Relaxed surfaces of TiNiSi (P-62m)

Miller indices refer to the conventional cell with roughly a = 6.1 Å, c = 3.6 Å. A slab's termination, or an adsorbate's site, needn't be the most stable one. Unless it was free, the lattice is the bulk crystal's, which may come from another functional.

A (11-21) slab (15 Ni, 15 Si and 15 Ti atoms, net moment 1.5 μB), relaxed in r2SCAN with the first 15 atoms held:
45
Lattice="7.08 0 0 -0.6874 7.0466 0 0 0 25.222" pbc="T T F"
Ti 3.953 1.04 10.691
Ti 0.652 4.035 10.691
Si 6.393 1.844 10.866
Si 1.214 6.541 10.866
Ni 3.164 3.487 12.02
Si 4.754 5.241 12.034
Ti 1.364 1.504 12.384
Ni 5.753 0.466 12.624
Ni -0.095 5.771 12.624
Ti 5.855 3.137 13.026
Ti 2.553 6.132 13.026
Si 3.804 1.591 13.201
Si 1.214 3.94 13.201
Si 0.264 0.29 14.369
Ni 5.065 5.584 14.356
Si 1.066 1.176 7.472
Ni 5.951 6.56 7.615
Ti 3.932 4.334 7.779
Ni 3.205 1.65 8.152
Ni 1.331 3.35 8.152
Si 6.429 4.435 8.322
Si 3.79 6.829 8.322
Ti 5.805 1.986 8.387
Ti 1.413 5.971 8.387
Si 2.929 3.229 9.749
Ni 1.304 1.437 9.822
Ti 5.838 6.435 9.965
Ni 5.159 3.732 10.297
Ni 3.213 5.497 10.297
Ti 3.249 3.581 14.752
Ni 2.476 0.818 14.94
Ni 0.574 2.543 14.94
Ti 5.15 1.175 15.374
Ti 0.669 5.24 15.374
Si 5.712 3.699 15.498
Si 3.127 6.044 15.498
Ni 0.524 0.577 16.76
Si 2.119 2.336 16.768
Ni 4.339 2.862 17.15
Ni 2.428 4.596 17.15
Ti 5.112 5.635 17.095
Ti 3.259 0.209 17.61
Ti -0.109 3.264 17.61
Si 5.636 1.06 17.948
Si 0.508 5.712 17.948

A (20-21) slab (30 Ni, 30 Si and 30 Ti atoms, net moment 2.7 μB), relaxed in r2SCAN:
90
Lattice="6.0549 0 0 0 18.0394 0 0 0 25.3663" pbc="T T F"
Ni 1.455 0.053 7.793
Si 0.009 13.047 7.949
Si 2.947 3.981 7.953
Ti 1.252 15.276 8.229
Ti 4.404 6.043 8.294
Si 5.971 1.574 8.369
Si 3.016 10.663 8.411
Ti 3.443 1.479 8.451
Si 0.01 8.005 8.548
Ti 0.497 10.567 8.468
Ni 5.151 3.733 8.563
Ni 2.278 8.492 8.607
Ni 2.188 12.865 8.602
Si 3.149 16.945 8.616
Ni 5.343 17.353 8.565
Ti 1.385 5.84 8.712
Ti 4.367 14.748 8.746
Ni 4.522 12.035 9.448
Ni 1.447 2.994 9.46
Ti 4.342 9.254 10.113
Ti 1.312 0.19 10.189
Si 3.06 7.01 10.196
Si 6.039 16.003 10.256
Ti 3.452 4.471 10.547
Si 0.01 4.572 10.462
Ni 5.314 2.257 10.596
Ni 5.332 6.806 10.556
Ni 2.292 11.325 10.612
Ti 0.445 13.5 10.553
Si 3.053 13.559 10.57
Ni 2.279 15.798 10.586
Ti 1.267 8.748 10.797
Si 3.027 1.979 10.917
Si 0.02 11.001 10.911
Ti 4.29 17.79 10.853
Ni 1.51 5.979 11.597
Ni 4.533 14.98 11.647
Si 6.054 0.946 12.334
Ti 1.237 3.205 12.32
Si 3.04 9.96 12.294
Ti 4.316 12.195 12.351
Ni 2.278 0.707 12.713
Ni 5.306 5.201 12.654
Si 0.031 7.458 12.673
Ti 3.497 7.46 12.66
Ni 5.313 9.69 12.658
Ni 2.286 14.257 12.708
Ti 0.469 16.487 12.706
Si 3.059 16.49 12.693
Ti 4.265 2.703 13.046
Si 3.026 4.962 13.032
Ti 1.288 11.752 13.015
Si 0.012 13.987 13.072
Ni 1.505 8.968 13.72
Ni 4.538 17.969 13.769
Si 6.054 3.929 14.449
Ti 1.263 6.158 14.513
Si 3.048 12.947 14.455
Ti 4.295 15.2 14.569
Ti 0.424 1.437 14.819
Ni 2.286 3.651 14.77
Ni 5.307 8.149 14.781
Si 0.026 10.388 14.796
Ti 3.472 10.448 14.814
Ni 5.319 12.622 14.754
Ni 2.305 17.142 14.81
Si 3.038 1.336 14.905
Si 3.012 7.945 15.111
Ti 4.339 5.719 15.177
Si 0.033 16.937 15.17
Ti 1.314 14.694 15.253
Ni 4.474 2.914 15.906
Ni 1.494 11.912 15.918
Ti 1.34 9.2 16.62
Ti 4.413 0.068 16.655
Ni 2.123 2.175 16.804
Ni 2.315 6.594 16.801
Si 0.121 7.002 16.751
Ni 5.216 11.082 16.765
Ni 5.305 15.456 16.759
Si 3.038 15.943 16.818
Ti 0.416 4.429 16.916
Ti 3.525 13.38 16.898
Si 2.944 4.335 16.997
Si 6.044 13.284 16.955
Ti 4.279 8.672 17.138
Ti 1.376 17.904 17.073
Si 5.974 1.927 17.414
Si 3.037 10.9 17.417
Ni 4.482 5.856 17.574

A (10-10) slab (6 Ni, 6 Si and 6 Ti atoms, net moment 1.1 μB), relaxed in r2SCAN with the first 7 atoms held:
18
Lattice="3.6694 0 0 0 6.0549 0 0 0 23.8916" pbc="T T F"
Ti 1.835 1.741 10.365
Si 0 0 10.846
Ni 0 3.776 11.298
Ni 0 1.531 12.594
Si 1.835 3.027 12.594
Ti 1.835 5.601 12.594
Ni 0 3.776 13.89
Si 1.835 0.158 7.301
Ti 1.835 2.702 7.431
Ni 0 4.628 7.599
Ni 0 0.774 8.656
Si 0 2.991 9.137
Ti 1.835 4.798 9.497
Si 0 6.035 14.303
Ti 1.835 1.809 14.914
Ti 1.835 4.83 15.654
Si 0 3.129 16.191
Ni 0 0.811 16.355

A (11-20) slab (12 Ni, 12 Si and 12 Ti atoms, net moment 0.3 μB), relaxed in r2SCAN with the first 14 atoms held:
36
Lattice="3.6694 0 0 0 10.4875 0 0 0 25.9768" pbc="T T F"
Ni 0 3.948 11.37
Ni 0 6.54 11.37
Si 0 1.748 12.118
Si 1.835 5.244 12.118
Si 0 8.74 12.118
Ti 1.835 0 12.572
Ti 1.835 3.015 13.405
Ti 1.835 7.473 13.405
Ni 0 5.244 13.614
Ni 0 1.296 14.397
Ni 0 9.192 14.397
Si 1.835 0 15.146
Si 0 3.496 15.146
Si 0 6.992 15.146
Ti 1.835 2.815 7.556
Ti 1.835 7.673 7.556
Ni 0 5.244 7.711
Ni 0 1.319 8.422
Ni 0 9.169 8.422
Si 1.835 0 8.653
Si 0 3.483 9.138
Si 0 7.005 9.138
Ti 1.835 5.244 9.495
Ti 1.835 2.099 10.354
Ti 1.835 8.388 10.354
Ni 0 0 10.573
Ti 1.835 5.244 15.467
Ti 1.835 2.268 16.531
Ti 1.835 8.219 16.531
Ni 0 0 16.614
Ni 0 4.008 17.378
Ni 0 6.479 17.378
Si 1.835 5.244 18.007
Si 0 1.779 18.266
Si 0 8.709 18.266
Ti 1.835 0 18.528

A (21-31) slab (18 Ni, 18 Si and 18 Ti atoms, net moment 3.5 μB), relaxed in r2SCAN with the first 22 atoms held:
54
Lattice="7.08 0 0 1.2144 9.4364 0 0 0 24.9016" pbc="T T F"
Si 6.393 2.942 10.547
Ti 3.953 2.12 10.576
Si 4.754 6.522 10.838
Ni 5.065 8.869 10.848
Si 1.902 0.666 11.128
Ni 3.164 4.82 11.259
Ni 6.985 7.182 11.279
Ti 2.553 7.631 11.579
Ti 1.364 2.988 12.102
Ti 5.855 4.729 12.32
Si 1.214 5.551 12.291
Ni 5.753 2.042 12.591
Si 6.656 9.131 12.581
Si 3.804 3.275 12.872
Ni 0.592 0.355 13.022
Ni 5.065 7.429 13.002
Ti 3.241 0.804 13.323
Ti 3.266 5.597 13.845
Si 3.116 8.16 14.035
Ti 7.757 7.338 14.064
Si 7.344 2.304 14.325
Ni 7.655 4.651 14.335
Si 0.945 1.392 7.443
Si 6.404 4.955 7.61
Ni 1.135 3.616 7.65
Ni 7.79 9.251 8.014
Ni 3.085 1.911 8.062
Ti 5.675 2.514 8.132
Si 4.455 0.268 8.634
Ti 5.87 7.16 8.63
Si 3.065 4.02 8.83
Ti 3.273 8.9 8.87
Ni 3.192 6.32 9.26
Si 1.219 7.422 9.276
Ni 5.13 4.641 9.582
Ni 1.27 2.249 9.657
Ti 0.752 4.972 9.786
Ti 6.526 0.338 10.304
Si 5.718 5.886 14.567
Ni 5.722 0.539 14.755
Ni 2.478 2.947 14.772
Ti 5.111 3.415 15.075
Ti 5.119 8.093 15.671
Ti 1.353 0.485 15.803
Si 3.783 1.257 15.79
Ni 2.448 7.207 15.981
Si 2.156 4.938 16.123
Ni 4.365 5.52 16.379
Ni 0.521 3.273 16.467
Si 7.635 8.465 16.51
Ti 6.999 5.983 16.72
Ti 6.015 1.568 17.028
Ti 3.315 3.099 17.379
Si 5.648 4.024 17.639
